Relaxed surfaces of Ta2B (I4/mcm)

Miller indices refer to the conventional cell with roughly a = 5.8 Å, c = 4.9 Å. A slab's termination, or an adsorbate's site, needn't be the most stable one. Unless it was free, the lattice is the bulk crystal's, which may come from another functional.

A (001) slab (6 B and 12 Ta atoms), relaxed in r2SCAN with the first 10 atoms held:
18
Lattice="5.7869 0 0 0 5.7869 0 0 0 20.9808" pbc="T T F"
Ta 1.946 0.947 6.252
Ta 4.84 1.946 6.252
Ta 0.947 3.841 6.252
Ta 3.841 4.84 6.252
B 0 0 7.359
B 2.893 2.893 7.359
Ta 3.858 0.965 8.632
Ta 0.965 1.929 8.632
Ta 4.822 3.858 8.632
Ta 1.929 4.822 8.632
B 0 0 9.829
B 2.893 2.893 9.829
Ta 1.924 0.97 11.054
Ta 4.817 1.924 11.054
Ta 0.97 3.863 11.054
Ta 3.863 4.817 11.054
B 0 0 11.69
B 2.893 2.893 11.69

A (001) slab with H added as an adsorbate (6 B, 1 H and 12 Ta atoms), relaxed in r2SCAN with the first 8 atoms held:
19
Lattice="5.7869 0 0 0 5.7869 0 0 0 20.9808" pbc="T T F"
B 0 0 6.779
B 2.893 2.893 6.779
Ta 1.923 0.971 7.419
Ta 4.816 1.923 7.419
Ta 0.971 3.864 7.419
Ta 3.864 4.816 7.419
B 0 0 8.632
B 2.893 2.893 8.632
Ta 3.869 0.975 9.842
Ta 0.978 1.916 9.848
Ta 4.815 3.865 9.843
Ta 1.919 4.811 9.841
B 2.895 2.89 11.143
B 0.004 5.785 11.137
Ta 1.95 0.94 12.246
Ta 4.844 1.923 12.236
Ta 0.968 3.84 12.236
Ta 3.83 4.853 12.194
H 5.057 3.624 13.328

A (001) slab with H added as an adsorbate (6 B, 1 H and 12 Ta atoms), relaxed in r2SCAN with the first 8 atoms held:
19
Lattice="5.7869 0 0 0 5.7869 0 0 0 20.9808" pbc="T T F"
B 0 0 6.779
B 2.893 2.893 6.779
Ta 1.923 0.971 7.419
Ta 4.816 1.923 7.419
Ta 0.971 3.864 7.419
Ta 3.864 4.816 7.419
B 0 0 8.632
B 2.893 2.893 8.632
Ta 3.87 0.976 9.832
Ta 0.975 1.918 9.848
Ta 4.812 3.869 9.848
Ta 1.917 4.811 9.832
B 0 0 11.153
B 2.893 2.893 11.153
Ta 1.969 0.924 12.218
Ta 3.818 4.863 12.218
Ta 4.825 1.932 12.261
Ta 0.962 3.855 12.261
H 0 2.893 13.631

A (001) slab with N added as an adsorbate (6 B, 1 N and 12 Ta atoms), relaxed in r2SCAN with the first 8 atoms held:
19
Lattice="5.7869 0 0 0 5.7869 0 0 0 20.9808" pbc="T T F"
B 0 0 6.779
B 2.893 2.893 6.779
Ta 1.923 0.971 7.419
Ta 4.816 1.923 7.419
Ta 0.971 3.864 7.419
Ta 3.864 4.816 7.419
B 0 0 8.632
B 2.893 2.893 8.632
Ta 3.858 0.986 9.846
Ta 0.986 1.929 9.846
Ta 4.801 3.858 9.846
Ta 1.929 4.801 9.846
B 0 0 10.981
B 2.893 2.893 11.175
Ta 1.888 0.921 12.242
Ta 4.866 1.888 12.242
Ta 0.921 3.899 12.242
Ta 3.899 4.866 12.242
N 0 0 12.704

A (001) slab with N added as an adsorbate (6 B, 1 N and 12 Ta atoms), relaxed in r2SCAN with the first 8 atoms held:
19
Lattice="5.7869 0 0 0 5.7869 0 0 0 20.9808" pbc="T T F"
B 0 0 6.779
B 2.893 2.893 6.779
Ta 1.923 0.971 7.419
Ta 4.816 1.923 7.419
Ta 0.971 3.864 7.419
Ta 3.864 4.816 7.419
B 0 0 8.632
B 2.893 2.893 8.632
Ta 3.859 0.978 9.838
Ta 0.965 1.928 9.847
Ta 1.916 4.821 9.838
Ta 4.795 3.886 9.872
B 2.895 2.899 11.15
B 5.781 5.785 11.15
Ta 1.938 0.956 12.189
Ta 4.755 1.944 12.297
Ta 0.949 3.925 12.297
Ta 3.894 4.786 12.347
N 5.106 3.574 13.396

A (001) slab (6 B and 12 Ta atoms), relaxed in r2SCAN with the first 8 atoms held:
18
Lattice="5.7869 0 0 0 5.7869 0 0 0 20.9808" pbc="T T F"
B 0 0 6.779
B 2.893 2.893 6.779
Ta 1.923 0.971 7.419
Ta 4.816 1.923 7.419
Ta 0.971 3.864 7.419
Ta 3.864 4.816 7.419
B 0 0 8.632
B 2.893 2.893 8.632
Ta 3.868 0.976 9.845
Ta 0.976 1.918 9.845
Ta 4.811 3.868 9.845
Ta 1.918 4.811 9.845
B 0 0 11.122
B 2.893 2.893 11.122
Ta 1.948 0.947 12.226
Ta 4.84 1.948 12.226
Ta 0.947 3.839 12.226
Ta 3.839 4.84 12.226

A (001) slab (8 B and 16 Ta atoms), relaxed in r2SCAN with the first 12 atoms held:
24
Lattice="5.7869 0 0 0 5.7869 0 0 0 23.4131" pbc="T T F"
Ta 1.937 0.957 6.238
Ta 4.83 1.937 6.238
Ta 0.957 3.85 6.238
Ta 3.85 4.83 6.238
B 0 0 7.371
B 2.893 2.893 7.371
Ta 3.858 0.965 8.632
Ta 0.965 1.929 8.632
Ta 4.822 3.858 8.632
Ta 1.929 4.822 8.632
B 0 0 9.848
B 2.893 2.893 9.848
Ta 1.931 0.962 11.059
Ta 4.825 1.931 11.059
Ta 0.962 3.856 11.059
Ta 3.856 4.825 11.059
B 0 0 12.278
B 2.893 2.893 12.278
Ta 3.864 0.971 13.488
Ta 0.971 1.923 13.488
Ta 4.816 3.864 13.488
Ta 1.923 4.816 13.488
B 0 0 14.133
B 2.893 2.893 14.133

A (001) slab (8 B and 16 Ta atoms), relaxed in r2SCAN with the first 12 atoms held:
24
Lattice="5.7869 0 0 0 5.7869 0 0 0 23.4131" pbc="T T F"
B 0 0 6.777
B 2.893 2.893 6.777
Ta 3.864 0.97 7.421
Ta 0.97 1.923 7.421
Ta 4.816 3.864 7.421
Ta 1.923 4.816 7.421
B 0 0 8.632
B 2.893 2.893 8.632
Ta 1.929 0.965 9.848
Ta 4.822 1.929 9.848
Ta 0.965 3.858 9.848
Ta 3.858 4.822 9.848
B 0 0 11.106
B 2.893 2.893 11.106
Ta 3.863 0.97 12.27
Ta 0.97 1.924 12.27
Ta 4.817 3.863 12.27
Ta 1.924 4.817 12.27
B 0 0 13.523
B 2.893 2.893 13.523
Ta 1.939 0.955 14.662
Ta 4.832 1.939 14.662
Ta 0.955 3.848 14.662
Ta 3.848 4.832 14.662

A (001) slab with H added as an adsorbate (16 B, 1 H and 32 Ta atoms), relaxed in r2SCAN with the first 24 atoms held:
49
Lattice="5.7869 5.7869 0 -5.7869 5.7869 0 0 0 23.4131" pbc="T T F"
B 0 0 6.777
B -2.893 2.893 6.777
B 2.893 2.893 6.777
B 0 5.787 6.777
Ta 0.97 1.923 7.421
Ta -0.97 3.864 7.421
Ta -3.864 4.816 7.421
Ta 1.923 4.816 7.421
Ta -1.923 6.757 7.421
Ta 3.864 6.757 7.421
Ta 0.97 7.71 7.421
Ta -0.97 9.651 7.421
B 0 0 8.632
B -2.893 2.893 8.632
B 2.893 2.893 8.632
B 0 5.787 8.632
Ta -0.965 1.929 9.848
Ta 0.965 3.858 9.848
Ta -1.929 4.822 9.848
Ta 3.858 4.822 9.848
Ta -3.858 6.752 9.848
Ta 1.929 6.752 9.848
Ta -0.965 7.715 9.848
Ta 0.965 9.645 9.848
B -2.894 2.895 11.104
B -5.785 5.787 11.104
B -0.001 5.787 11.093
B -2.893 8.679 11.093
Ta 0.971 1.926 12.274
Ta -0.967 3.864 12.274
Ta -3.859 4.822 12.266
Ta 1.928 4.822 12.269
Ta -1.923 6.758 12.273
Ta 3.864 6.758 12.271
Ta 0.968 7.713 12.266
Ta -0.968 9.649 12.266
B 0.003 5.794 13.54
B -2.886 8.683 13.54
B 2.887 8.681 13.525
B 0.001 11.568 13.525
Ta 0.938 3.831 14.631
Ta -0.964 1.929 14.669
Ta -1.941 4.83 14.663
Ta 3.871 4.835 14.67
Ta -3.85 6.74 14.663
Ta 1.941 6.764 14.67
Ta -0.946 7.734 14.664
Ta 0.956 9.637 14.661
H 2.158 5.052 15.765

A (001) slab with H added as an adsorbate (16 B, 1 H and 32 Ta atoms), relaxed in r2SCAN with the first 24 atoms held:
49
Lattice="5.7869 5.7869 0 -5.7869 5.7869 0 0 0 23.4131" pbc="T T F"
B 0 0 6.777
B -2.893 2.893 6.777
B 2.893 2.893 6.777
B 0 5.787 6.777
Ta 0.97 1.923 7.421
Ta -0.97 3.864 7.421
Ta -3.864 4.816 7.421
Ta 1.923 4.816 7.421
Ta -1.923 6.757 7.421
Ta 3.864 6.757 7.421
Ta 0.97 7.71 7.421
Ta -0.97 9.651 7.421
B 0 0 8.632
B -2.893 2.893 8.632
B 2.893 2.893 8.632
B 0 5.787 8.632
Ta -0.965 1.929 9.848
Ta 0.965 3.858 9.848
Ta -1.929 4.822 9.848
Ta 3.858 4.822 9.848
Ta -3.858 6.752 9.848
Ta 1.929 6.752 9.848
Ta -0.965 7.715 9.848
Ta 0.965 9.645 9.848
B 0 -0.001 11.098
B -2.894 2.894 11.098
B 2.894 2.893 11.098
B 0 5.788 11.098
Ta 0.97 1.924 12.274
Ta -0.97 3.863 12.274
Ta -3.866 4.814 12.277
Ta 1.927 4.82 12.257
Ta -1.921 6.759 12.277
Ta 3.86 6.753 12.257
Ta 0.969 7.712 12.271
Ta -0.969 9.649 12.271
B 2.889 2.907 13.544
B 0.013 5.782 13.544
B 5.773 5.792 13.544
B 2.898 8.667 13.544
Ta -1.96 4.853 14.649
Ta -3.827 6.72 14.649
Ta -0.971 1.922 14.69
Ta 0.971 3.865 14.69
Ta 3.841 4.839 14.668
Ta 1.946 6.734 14.668
Ta -0.953 7.727 14.665
Ta 0.953 9.633 14.665
H 0 2.893 16.051

A (001) slab with N added as an adsorbate (16 B, 1 N and 32 Ta atoms), relaxed in r2SCAN with the first 24 atoms held:
49
Lattice="5.7869 5.7869 0 -5.7869 5.7869 0 0 0 23.4131" pbc="T T F"
B 0 0 6.777
B -2.893 2.893 6.777
B 2.893 2.893 6.777
B 0 5.787 6.777
Ta 0.97 1.923 7.421
Ta -0.97 3.864 7.421
Ta -3.864 4.816 7.421
Ta 1.923 4.816 7.421
Ta -1.923 6.757 7.421
Ta 3.864 6.757 7.421
Ta 0.97 7.71 7.421
Ta -0.97 9.651 7.421
B 0 0 8.632
B -2.893 2.893 8.632
B 2.893 2.893 8.632
B 0 5.787 8.632
Ta -0.965 1.929 9.848
Ta 0.965 3.858 9.848
Ta -1.929 4.822 9.848
Ta 3.858 4.822 9.848
Ta -3.858 6.752 9.848
Ta 1.929 6.752 9.848
Ta -0.965 7.715 9.848
Ta 0.965 9.645 9.848
B 0 0 11.074
B -2.893 2.893 11.068
B 2.893 2.893 11.068
B 0 5.787 11.161
Ta 0.975 1.94 12.272
Ta -0.984 3.854 12.27
Ta -3.847 4.812 12.272
Ta 1.933 4.803 12.27
Ta -1.933 6.771 12.27
Ta 3.847 6.762 12.272
Ta 0.984 7.719 12.27
Ta -0.975 9.634 12.272
B 0 0 13.425
B 0 5.787 13.433
B -2.893 2.893 13.584
B 2.893 2.893 13.584
Ta -0.938 1.891 14.682
Ta 0.928 3.895 14.655
Ta 3.896 4.849 14.682
Ta -1.892 4.859 14.655
Ta -3.896 6.724 14.682
Ta 1.892 6.715 14.655
Ta -0.928 7.679 14.655
Ta 0.938 9.683 14.682
N 0 0 15.136

A (001) slab (16 B and 32 Ta atoms), relaxed in r2SCAN with the first 24 atoms held:
48
Lattice="5.7869 5.7869 0 -5.7869 5.7869 0 0 0 23.4131" pbc="T T F"
B 0 0 6.777
B -2.893 2.893 6.777
B 2.893 2.893 6.777
B 0 5.787 6.777
Ta 0.97 1.923 7.421
Ta -0.97 3.864 7.421
Ta -3.864 4.816 7.421
Ta 1.923 4.816 7.421
Ta -1.923 6.757 7.421
Ta 3.864 6.757 7.421
Ta 0.97 7.71 7.421
Ta -0.97 9.651 7.421
B 0 0 8.632
B -2.893 2.893 8.632
B 2.893 2.893 8.632
B 0 5.787 8.632
Ta -0.965 1.929 9.848
Ta 0.965 3.858 9.848
Ta -1.929 4.822 9.848
Ta 3.858 4.822 9.848
Ta -3.858 6.752 9.848
Ta 1.929 6.752 9.848
Ta -0.965 7.715 9.848
Ta 0.965 9.645 9.848
B 0 0 11.118
B -2.894 2.893 11.107
B 2.893 2.893 11.092
B 0 5.787 11.118
Ta 0.973 1.928 12.272
Ta -0.97 3.861 12.271
Ta -3.861 4.817 12.271
Ta 1.928 4.813 12.272
Ta -1.928 6.76 12.272
Ta 3.861 6.757 12.271
Ta 0.97 7.713 12.271
Ta -0.973 9.646 12.272
B 0 0 13.517
B -2.893 2.893 13.526
B 2.893 2.894 13.543
B 0 5.787 13.517
Ta -0.953 1.938 14.664
Ta 0.952 3.853 14.666
Ta -1.938 4.834 14.664
Ta 3.853 4.835 14.666
Ta -3.853 6.739 14.666
Ta 1.937 6.741 14.664
Ta -0.952 7.721 14.666
Ta 0.954 9.636 14.664
